Relaxed structures from a DFT study of an ordered monolayer of the carboxylic acid C7H6O2 (R-COOH → RCOO* + H*, R = phenyl, H* on a surface anion) on bare α-Al2O3(0001)

They can include metastable forms, forms that only their symmetry keeps from distorting, and reference structures, such as a clean host or a free molecule. Many lattices were held, and may come from another functional. Learned potentials proposed many of the starting structures, and made any amorphous part.

A free molecule (7 C, 6 H and 2 O atoms), relaxed in rev-vdW-DF2:
15
pbc="F F F"
O 0.816 -0.001 -2.776
C -0.353 0.001 -2.063
O -1.444 0.004 -2.615
C -0.137 0.001 -0.596
C -1.267 0.002 0.234
C -1.115 0.001 1.617
C 0.164 -0.001 2.179
C 1.292 -0.002 1.356
C 1.147 -0.002 -0.03
H 0.553 0 -3.721
H -2.255 0.003 -0.23
H -1.996 0.002 2.262
H 0.282 -0.002 3.265
H 2.291 -0.004 1.797
H 2.022 -0.002 -0.679

A slab (16 Al, 14 C, 12 H and 28 O atoms), relaxed in rev-vdW-DF2 with the first 10 atoms held:
70
Lattice="2.6948 7.7793 0 -4.4914 1.5559 0 0 0 30" pbc="T T F"
Al -4.49 1.556 1
Al -0.897 4.668 1
O -1.574 0.59 1.137
O -3.192 2.625 1.137
O -0.621 3.009 1.137
O -2.472 5.258 1.137
O 0.401 5.737 1.137
O -1.519 7.677 1.137
Al -3.592 4.149 2.002
Al 0.001 7.261 2.002
Al -1.796 2.073 2.3
Al -2.694 6.742 2.303
O -0.216 1.624 3.294
O -2.191 3.663 3.305
O 0.612 4.042 3.292
O -1.111 6.287 3.299
O 1.398 6.781 3.301
O -0.281 8.716 3.298
Al -4.489 1.56 4.185
Al -0.896 4.666 4.18
Al 0.896 2.595 4.632
Al 0.011 7.253 4.645
O -1.382 0.5 5.508
O -3.409 2.527 5.516
O -0.603 3.207 5.536
O -2.302 5.157 5.496
O 0.232 5.593 5.507
O -1.523 7.889 5.479
Al -1.847 2.074 6.454
Al -2.657 6.764 6.474
Al -0.914 4.664 6.757
Al -1.808 9.282 6.79
O -2.957 1.116 7.644
O -1.995 3.53 7.617
O -1.298 6.182 7.623
O 1.502 6.669 7.655
O -0.364 1.522 7.784
O 0.618 4.194 7.827
Al -0.064 7.262 8.234
Al -3.437 4.066 8.335
H -0.82 1.394 8.715
H 0.589 4.733 8.728
O -0.301 7.246 10.026
O -3.385 3.868 10.1
O 0.418 5.114 10.198
O -0.941 1.382 10.282
C -0.025 6.178 10.707
C 0.125 1.794 10.799
H -1.381 8.088 12.093
H -2.114 3.981 12.204
C -0.231 6.265 12.179
C 0.333 1.73 12.268
H 0.886 4.469 12.545
H -1.666 1.024 12.612
C -0.94 7.332 12.746
C -2.941 3.669 12.847
C 0.332 5.286 13.005
C -0.727 1.315 13.083
C -1.069 7.417 14.131
C -2.8 3.65 14.233
C 0.213 5.382 14.39
C -0.583 1.301 14.468
H -1.626 8.246 14.568
H -1.851 3.948 14.679
C -3.865 3.251 15.044
H 0.679 4.624 15.024
C -0.488 6.45 14.954
H -1.423 0.99 15.093
H -0.585 6.528 16.041
H -3.747 3.242 16.132

A slab (16 Al, 14 C, 12 H and 28 O atoms), relaxed in rev-vdW-DF2 with the first 10 atoms held:
70
Lattice="2.6948 7.7793 0 -4.4914 1.5559 0 0 0 30" pbc="T T F"
Al -4.49 1.556 1
Al -0.897 4.668 1
O -1.574 0.59 1.137
O -3.192 2.625 1.137
O -0.621 3.009 1.137
O -2.472 5.258 1.137
O 0.401 5.737 1.137
O -1.519 7.677 1.137
Al -3.592 4.149 2.002
Al 0.001 7.261 2.002
Al -1.796 2.076 2.302
Al -2.693 6.742 2.304
O -0.218 1.619 3.296
O -2.193 3.664 3.291
O 0.614 4.045 3.293
O -1.111 6.293 3.298
O 1.4 6.788 3.296
O -0.277 8.715 3.313
Al -0.005 0.002 4.178
Al -0.895 4.664 4.189
Al -3.592 4.151 4.626
Al 0.005 7.269 4.653
O -1.371 0.486 5.549
O -3.384 2.529 5.511
O -0.611 3.211 5.505
O -2.266 5.137 5.463
O 0.244 5.638 5.499
O -1.547 7.897 5.501
Al -2.679 6.677 6.413
Al -1.816 2.109 6.478
Al -4.439 1.555 6.76
Al -0.863 4.687 6.808
O -2.926 1.101 7.635
O 0.673 4.273 7.64
O -1.299 6.253 7.61
O -0.32 1.575 7.744
O -2 3.573 7.663
O 1.54 6.782 7.821
Al -3.457 4.263 8.284
Al -0.158 7.295 8.413
H -0.809 1.44 8.649
H 1.96 6.393 8.633
O -1.295 7.939 9.971
O 0.838 2.614 10.081
O 0.207 6.364 10.098
O -1.104 1.452 10.173
C -0.16 2.067 10.726
C -0.679 7.077 10.695
C -0.909 6.962 12.146
C -0.136 2.19 12.212
H 2.369 7.183 12.211
H -2.606 4.491 12.319
H 0.265 5.165 12.344
H -2.157 1.479 12.393
C -1.649 7.953 12.804
C -1.272 1.809 12.938
C -3.488 4.195 12.89
C -0.31 5.927 12.874
C -1.75 7.932 14.193
C -1.268 1.861 14.329
C -3.483 4.232 14.284
C -0.434 5.899 14.262
H 2.18 7.159 14.703
H -2.585 4.561 14.808
H 0.038 5.094 14.827
H -2.165 1.571 14.882
C -1.14 6.908 14.921
C -0.122 2.287 15.005
H -1.221 6.894 16.012
H -0.11 2.317 16.099

A slab (16 Al, 14 C, 12 H and 28 O atoms), relaxed in rev-vdW-DF2 with the first 10 atoms held:
70
Lattice="2.6948 7.7793 0 -4.4914 1.5559 0 0 0 30" pbc="T T F"
Al -4.49 1.556 1
Al -0.897 4.668 1
O -1.574 0.59 1.137
O -3.192 2.625 1.137
O -0.621 3.009 1.137
O -2.472 5.258 1.137
O 0.401 5.737 1.137
O -1.519 7.677 1.137
Al -3.592 4.149 2.002
Al 0.001 7.261 2.002
Al -1.797 2.074 2.302
Al 1.797 5.187 2.302
O -0.217 1.632 3.301
O -2.192 3.671 3.305
O 0.615 4.042 3.305
O -1.116 6.282 3.303
O 1.398 6.777 3.291
O -0.284 8.715 3.283
Al -4.483 1.559 4.183
Al -0.9 4.662 4.183
Al 0.01 7.253 4.628
Al 0.884 2.6 4.65
O -1.386 0.489 5.462
O -3.375 2.534 5.502
O -2.316 5.16 5.544
O 0.226 5.598 5.506
O -1.509 7.898 5.466
O -0.633 3.244 5.558
Al -1.828 2.023 6.448
Al -2.638 6.796 6.457
Al -0.909 4.723 6.765
Al 2.663 7.78 6.796
O -0.456 1.548 7.64
O 1.488 6.661 7.593
O -2.998 1.156 7.653
O -2.078 3.605 7.721
O -1.29 6.228 7.659
O 0.562 4.176 7.891
Al -0.019 7.312 8.231
Al 0.779 2.44 8.402
H -1.603 3.378 8.628
H 0.764 4.759 8.731
O -1.169 3.377 10.042
O 0.172 7.315 10.033
O -3.405 3.605 10.129
O 1.126 5.265 10.163
C -2.235 3.505 10.694
C 0.816 6.372 10.665
C 1.153 6.653 12.091
C -2.197 3.595 12.174
H -0.136 4.203 12.158
H 0.051 8.501 12.156
H -2.172 6.411 12.304
H 0.241 1.436 12.461
C 0.651 7.793 12.73
C -1.009 4.015 12.785
C 1.921 5.733 12.817
C -3.329 3.317 12.949
C 0.886 7.993 14.089
C -0.965 4.198 14.166
C -2.331 7.494 14.173
C -3.264 3.459 14.334
H -2.221 1.097 14.582
H -0.045 4.554 14.632
H -1.727 6.775 14.729
C 1.632 7.062 14.814
H 0.348 1.678 14.938
C -2.091 3.914 14.941
H 1.813 7.216 15.882
H -2.056 4.049 16.026

A slab (24 Al, 14 C, 12 H and 40 O atoms), relaxed in rev-vdW-DF2 with the first 15 atoms held:
90
Lattice="1.7966 12.4468 0 -4.4914 1.5559 0 0 0 30" pbc="T T F"
Al -4.49 1.556 1
Al -0.897 4.668 1
Al -1.796 9.335 1
O -1.574 0.59 1.137
O -3.192 2.625 1.137
O -0.621 3.009 1.137
O -2.472 5.258 1.137
O 0.401 5.737 1.137
O -1.519 7.677 1.137
O 1.121 8.369 1.137
O -0.498 10.404 1.137
O -2.417 12.344 1.137
Al -3.592 4.149 2.002
Al 0.001 7.261 2.002
Al -0.897 11.929 2.002
Al -1.795 2.07 2.317
Al -2.694 6.739 2.293
Al 0.898 9.86 2.297
O -0.21 1.62 3.321
O -2.196 3.667 3.321
O -3.865 5.605 3.317
O -1.116 6.275 3.284
O -3.099 8.326 3.278
O -0.295 8.711 3.267
O -2.017 10.972 3.286
O 0.51 11.456 3.304
O -1.179 13.382 3.311
Al -1.809 9.348 4.144
Al -0.897 4.664 4.204
Al -2.687 13.998 4.22
Al -0.009 7.277 4.594
Al -3.581 4.131 4.664
Al -0.894 11.927 4.65
O -1.538 7.845 5.44
O -3.183 9.791 5.433
O -0.658 10.264 5.441
O -1.404 0.49 5.544
O -0.603 3.244 5.508
O -2.261 5.179 5.548
O 0.142 5.668 5.52
O -2.407 12.572 5.549
O -3.357 2.491 5.561
Al -2.796 6.776 6.308
Al -1.735 2.112 6.484
Al 0.9 9.827 6.461
Al -1.745 9.267 6.696
Al -0.865 4.678 6.892
Al 1.737 12.421 6.851
O -2.22 10.778 7.521
O -3.75 5.779 7.62
O -2.816 8.113 7.601
O -0.255 8.869 7.597
O -0.38 1.535 7.683
O -2.028 3.557 7.677
O 0.612 11.307 7.723
O -1.218 13.449 7.913
Al -3.593 4.149 8.234
O -0.955 6.214 8.173
Al 0.408 7.469 8.342
Al -0.982 11.656 8.311
H -1.834 6.529 8.491
H -2.908 1.551 8.771
O 1.162 8.132 9.902
O -3.462 4.233 10.042
O -1.62 11.218 10.002
O -2.755 2.099 10.289
C -2.721 10.694 10.425
C -2.953 3.253 10.736
C 1.181 9.727 11.651
H -1.887 12.903 11.712
H -0.381 8.241 11.814
C -2.593 3.579 12.149
H -3.385 5.58 12.065
C 0.05 9.145 12.249
C -2.752 12.449 12.198
H -1.716 1.643 12.495
C -2.877 4.842 12.688
C -1.95 2.614 12.938
C 1.171 11.468 13.333
C -0.513 9.725 13.382
H -1.399 9.278 13.84
H 1.612 12.374 13.755
C 0.046 10.887 13.925
C -2.525 5.133 14.005
C -1.602 2.907 14.255
H -2.756 6.115 14.425
C -1.888 4.167 14.79
H -0.407 11.345 14.808
H -1.087 2.16 14.864
H -1.609 4.398 15.821

A slab (24 Al, 14 C, 12 H and 40 O atoms), relaxed in rev-vdW-DF2 with the first 15 atoms held:
90
Lattice="2.6948 7.7793 0 -5.3896 6.2234 0 0 0 30" pbc="T T F"
Al -0.897 4.668 1
Al -5.389 6.224 1
Al -1.796 9.335 1
O -0.621 3.009 1.137
O -2.472 5.258 1.137
O 0.401 5.737 1.137
O -4.091 7.293 1.137
O -1.519 7.677 1.137
O 1.121 8.369 1.137
O -3.37 9.925 1.137
O -0.498 10.404 1.137
O -2.417 12.344 1.137
Al 0.899 2.594 2.002
Al -3.592 4.149 2.002
Al 0.001 7.261 2.002
Al -1.792 2.072 2.304
Al 1.794 5.187 2.303
Al -2.692 6.744 2.303
O -0.218 1.627 3.282
O -2.194 3.675 3.3
O 0.624 4.05 3.296
O -3.887 5.595 3.301
O -1.119 6.28 3.31
O 1.414 6.777 3.321
O -3.093 8.332 3.287
O -0.285 8.729 3.324
O -2.002 10.947 3.298
Al 0 0.04 4.214
Al -0.879 4.655 4.209
Al -1.825 9.318 4.202
Al -3.591 4.146 4.528
Al 0.016 7.266 4.66
Al -4.487 8.821 4.655
O -0.621 3.215 5.481
O 0.188 5.627 5.521
O -4.273 7.178 5.472
O -1.52 7.883 5.497
O 1.34 8.252 5.507
O -3.157 9.822 5.495
O -2.346 5.123 5.571
O -0.679 10.408 5.634
O -2.336 12.47 5.598
Al 1.748 5.165 6.52
Al -2.739 6.788 6.508
Al -1.722 2.044 6.607
Al -0.823 4.608 6.827
Al -1.776 9.251 6.823
Al -5.382 6.231 6.87
Al -3.531 4.141 7.158
O 0.687 4.178 7.647
O -3.819 5.779 7.633
O -0.237 8.853 7.635
O -0.335 1.529 7.72
O -1.988 3.558 7.673
O 1.564 6.645 7.662
O -2.931 8.216 7.68
O -2.15 10.845 7.721
O -1.242 6.187 7.754
Al 0.11 7.306 8.33
Al -4.462 8.795 8.322
H -1.719 5.979 8.687
H -2.454 10.77 8.739
O 0.966 2.838 10.102
O -2.024 6.012 10.139
O -0.168 7.301 10.096
O -2.838 10.684 10.12
C -1.252 6.838 10.682
C -3.787 10.057 10.657
H -0.513 2.863 12.046
C 1.135 4.249 12.007
C -1.557 7.379 12.03
H 0.091 8.768 12.032
H -3.287 6.121 12.249
H -2.717 11.966 12.193
C 0.006 3.656 12.588
C -0.773 8.398 12.589
C 1.806 5.284 12.675
C -2.683 6.902 12.716
C -0.446 4.098 13.83
C -1.118 8.935 13.827
C 1.352 5.719 13.917
C -3.019 7.439 13.956
H -1.336 3.648 14.278
H -0.52 9.743 14.257
H 1.867 6.533 14.433
C 0.225 5.127 14.496
H -3.904 7.078 14.486
C -2.24 8.458 14.511
H -0.142 5.482 15.462
H -2.519 8.896 15.472

A slab (24 Al, 14 C, 12 H and 40 O atoms), relaxed in rev-vdW-DF2 with the first 15 atoms held:
90
Lattice="2.6948 7.7793 0 -5.3896 6.2234 0 0 0 30" pbc="T T F"
Al -0.897 4.668 1
Al -5.389 6.224 1
Al -1.796 9.335 1
O -0.621 3.009 1.137
O -2.472 5.258 1.137
O 0.401 5.737 1.137
O -4.091 7.293 1.137
O -1.519 7.677 1.137
O 1.121 8.369 1.137
O -3.37 9.925 1.137
O -0.498 10.404 1.137
O -2.417 12.344 1.137
Al 0.899 2.594 2.002
Al -3.592 4.149 2.002
Al 0.001 7.261 2.002
Al -1.796 2.074 2.302
Al -2.692 6.745 2.299
Al -3.593 11.407 2.305
O -0.214 1.619 3.301
O -2.194 3.671 3.292
O 0.618 4.039 3.3
O -3.874 5.608 3.3
O -1.114 6.283 3.293
O 1.402 6.786 3.307
O -3.093 8.328 3.304
O -0.28 8.71 3.301
O -2.019 10.961 3.289
Al -0.893 4.663 4.182
Al -5.38 6.233 4.184
Al -1.805 9.331 4.198
Al 0.007 7.24 4.628
Al -0.915 11.943 4.612
Al -4.476 8.816 4.667
O -0.64 3.182 5.493
O -2.299 5.129 5.511
O 0.229 5.604 5.493
O -1.502 7.877 5.495
O 1.321 8.296 5.523
O -3.165 9.804 5.515
O -0.727 10.309 5.453
O -2.412 12.575 5.506
O -4.282 7.19 5.557
Al 0.774 9.887 6.323
Al -2.641 6.734 6.457
Al -3.545 11.397 6.511
Al -0.871 4.608 6.778
Al 2.681 7.77 6.779
Al -1.83 9.321 6.856
O 0.672 4.222 7.575
O -0.203 8.885 7.622
O -1.982 3.468 7.659
O -1.281 6.128 7.664
O 1.581 6.664 7.655
O -2.825 8.14 7.728
O -2.123 10.893 7.681
O -3.87 5.852 7.758
Al 0.005 7.217 8.046
O -0.215 1.373 8.115
Al -3.527 4.142 8.205
H -0.85 2.085 8.373
H 0.884 3.807 8.433
Al -3.959 7.519 8.878
H -0.529 4.796 9.791
O -4.326 9.06 9.891
O -3.317 4.317 10.014
H -1.16 7.219 10.099
C 0.133 5.471 10.333
O -3.502 6.55 10.379
C -0.174 6.844 10.415
C -3.201 5.361 10.746
C -3.604 9.776 10.735
C 1.301 4.975 10.928
C 0.668 7.719 11.121
H 0.411 8.779 11.171
O -2.584 9.374 11.308
C -3.298 12.074 11.684
C 1.791 7.213 11.773
H 0.049 10.815 11.97
C -2.665 5.186 12.113
H -2.423 11.658 12.185
H 2.441 7.879 12.346
H -2.573 7.313 12.499
C -2.399 3.896 12.596
C -2.379 6.314 12.9
C -1.839 3.732 13.859
H -1.631 2.729 14.238
C -1.813 6.14 14.161
C -1.541 4.854 14.639
H -1.574 7.013 14.772
H -1.093 4.725 15.627

A slab (16 Al, 7 C, 6 H and 26 O atoms), relaxed in rev-vdW-DF2 with the first 10 atoms held:
55
Lattice="2.6948 7.7793 0 -4.4914 1.5559 0 0 0 30" pbc="T T F"
Al -4.49 1.556 1
Al -0.897 4.668 1
O -1.574 0.59 1.137
O -3.192 2.625 1.137
O -0.621 3.009 1.137
O -2.472 5.258 1.137
O 0.401 5.737 1.137
O -1.519 7.677 1.137
Al -3.592 4.149 2.002
Al 0.001 7.261 2.002
Al -1.795 2.075 2.301
Al -2.694 6.741 2.302
O -0.214 1.616 3.297
O -2.196 3.663 3.3
O 0.613 4.044 3.294
O -1.113 6.292 3.291
O 1.401 6.783 3.301
O -0.277 8.716 3.311
Al -0.899 4.672 4.186
Al 2.693 7.778 4.187
Al 0.901 2.602 4.631
Al 0.009 7.252 4.637
O -1.377 0.495 5.528
O -3.407 2.523 5.539
O -0.629 3.193 5.49
O -2.27 5.141 5.484
O 0.228 5.625 5.495
O -1.511 7.879 5.508
Al -1.828 2.095 6.425
Al -2.689 6.715 6.496
Al -0.88 4.637 6.781
Al -1.76 9.276 6.79
O 0.65 4.205 7.601
O -2.907 1.084 7.696
O -2.001 3.511 7.663
O -1.299 6.155 7.693
O 1.589 6.675 7.681
O -0.314 1.538 7.799
Al -0.001 7.187 8.121
Al -3.43 4.239 8.304
H -0.955 1.479 8.544
H 1.395 5.214 9.676
O 0.822 2.817 10.046
H 1.298 7.672 10.162
C 0.606 5.612 10.313
C 0.489 7.004 10.491
C -0.266 3.259 10.668
C -0.305 4.742 10.93
O -1.189 2.514 11.009
C -0.503 7.528 11.344
H -0.549 8.609 11.506
C -1.287 5.275 11.773
C -1.374 6.655 11.993
H -1.989 4.586 12.247
H -2.136 7.048 12.669

A slab (16 Al, 7 C, 6 H and 26 O atoms), relaxed in rev-vdW-DF2 with the first 10 atoms held:
55
Lattice="2.6948 7.7793 0 -4.4914 1.5559 0 0 0 30" pbc="T T F"
Al -4.49 1.556 1
Al -0.897 4.668 1
O -1.574 0.59 1.137
O -3.192 2.625 1.137
O -0.621 3.009 1.137
O -2.472 5.258 1.137
O 0.401 5.737 1.137
O -1.519 7.677 1.137
Al -3.592 4.149 2.002
Al 0.001 7.261 2.002
Al -1.796 2.075 2.302
Al -2.693 6.741 2.3
O -0.213 1.627 3.294
O -2.192 3.673 3.304
O 0.622 4.048 3.316
O -1.114 6.283 3.296
O 1.398 6.774 3.297
O -0.286 8.713 3.288
Al 0.001 0.005 4.18
Al -0.901 4.666 4.193
Al -3.589 4.14 4.644
Al 0.008 7.27 4.624
O -1.371 0.475 5.472
O -3.349 2.507 5.494
O -0.621 3.22 5.519
O -2.277 5.161 5.545
O 0.175 5.637 5.531
O -1.516 7.86 5.482
Al 1.754 5.218 6.401
Al -1.785 2.041 6.502
Al -0.871 4.62 6.814
Al -1.759 9.297 6.768
O -2.94 1.102 7.644
O -0.375 1.496 7.624
O 1.595 6.623 7.612
O 0.7 4.211 7.674
O -1.999 3.573 7.751
O -1.186 6.216 7.858
Al -3.605 4.096 8.127
Al 0.196 7.354 8.324
H -1.884 6.179 8.55
H -1.441 1.911 9.775
H 0.101 3.855 10.142
O 0.419 7.391 10.071
C -0.535 1.782 10.367
C 0.369 2.853 10.504
C 1.534 7.133 10.746
C -0.272 0.548 10.983
O 1.84 6.011 11.153
C -2.991 4.272 11.337
H -2.332 5.132 11.483
C -3.637 1.984 11.805
C -2.77 3.065 11.998
H -0.755 8.799 12.283
H -1.91 2.959 12.662

A slab (16 Al, 7 C, 6 H and 26 O atoms), relaxed in rev-vdW-DF2 with the first 10 atoms held:
55
Lattice="2.6948 7.7793 0 -4.4914 1.5559 0 0 0 30" pbc="T T F"
Al -4.49 1.556 1
Al -0.897 4.668 1
O -1.574 0.59 1.137
O -3.192 2.625 1.137
O -0.621 3.009 1.137
O -2.472 5.258 1.137
O 0.401 5.737 1.137
O -1.519 7.677 1.137
Al -3.592 4.149 2.002
Al 0.001 7.261 2.002
Al -1.796 2.075 2.302
Al -2.693 6.742 2.3
O -0.213 1.627 3.294
O -2.192 3.673 3.304
O 0.621 4.048 3.316
O -1.114 6.283 3.297
O 1.398 6.774 3.297
O -0.286 8.712 3.289
Al 0.001 0.005 4.181
Al -0.901 4.667 4.192
Al -3.588 4.14 4.644
Al 0.008 7.27 4.625
O -1.371 0.474 5.473
O -3.349 2.507 5.493
O -0.622 3.22 5.518
O -2.277 5.161 5.543
O 0.177 5.637 5.532
O -1.516 7.861 5.484
Al 1.756 5.217 6.405
Al -1.785 2.042 6.5
Al -0.871 4.618 6.809
Al -1.761 9.299 6.769
O -2.938 1.104 7.644
O -0.376 1.499 7.623
O 1.597 6.625 7.621
O 0.698 4.212 7.676
O -2.001 3.576 7.752
O -1.193 6.217 7.842
Al -3.607 4.097 8.133
Al 0.189 7.352 8.321
H -1.884 6.17 8.539
H -1.501 1.876 9.762
H 0.053 3.809 10.104
O 0.346 7.351 10.074
C -0.599 1.744 10.359
C 0.318 2.809 10.475
C 1.432 7.115 10.806
C -0.354 0.524 11.002
C -3.043 4.231 11.309
O 1.694 6.018 11.297
H -2.373 5.085 11.44
C -3.718 1.962 11.825
C -2.833 3.032 11.991
H -0.852 8.786 12.328
H -1.972 2.927 12.654
